Relaxed surfaces of NbGaGe (Cmcm)

Miller indices refer to the conventional cell with roughly a = 3.7 Å, b = 14.6 Å, c = 3.7 Å. A slab's termination, or an adsorbate's site, needn't be the most stable one. Unless it was free, the lattice is the bulk crystal's, which may come from another functional.

A (010) slab (2 Ga, 2 Ge and 2 Nb atoms), relaxed in RPBE:
6
Lattice="3.733 0 0 0 3.7357 0 0 0 20.1158" pbc="T T F"
Ge 0 0.934 7.369
Nb 1.866 2.802 7.888
Ga 1.866 0.934 10.058
Ga 0 2.802 10.058
Nb 0 0.934 12.228
Ge 1.866 2.802 12.747

A (010) slab with CO added as an adsorbate (1 C, 4 Ga, 4 Ge, 4 Nb and 1 O atoms), relaxed in RPBE with the first 8 atoms held:
14
Lattice="3.733 3.7357 0 -3.733 3.7357 0 0 0 20.1158" pbc="T T F"
Ge 0 0.934 6.119
Ge 0 4.67 6.119
Nb -1.866 2.802 6.638
Nb 1.866 2.802 6.638
Ga 0 2.802 8.808
Ga -1.866 4.67 8.808
Ga 1.866 4.67 8.808
Ga 0 6.538 8.808
Nb 0 4.67 10.931
Nb 0 0.933 11.126
Ge -1.866 2.801 11.455
Ge 1.866 2.801 11.455
C -0.001 0.932 13.234
O -0.001 0.932 14.397

A (010) slab (4 Ga, 4 Ge and 4 Nb atoms), relaxed in RPBE with the first 8 atoms held:
12
Lattice="3.733 3.7357 0 -3.733 3.7357 0 0 0 20.1158" pbc="T T F"
Ge 0 0.934 6.119
Ge 0 4.67 6.119
Nb -1.866 2.802 6.638
Nb 1.866 2.802 6.638
Ga 0 2.802 8.808
Ga -1.866 4.67 8.808
Ga 1.866 4.67 8.808
Ga 0 6.538 8.808
Nb 0 0.933 10.976
Nb 0 4.67 10.977
Ge -1.866 2.801 11.495
Ge 1.866 2.801 11.495
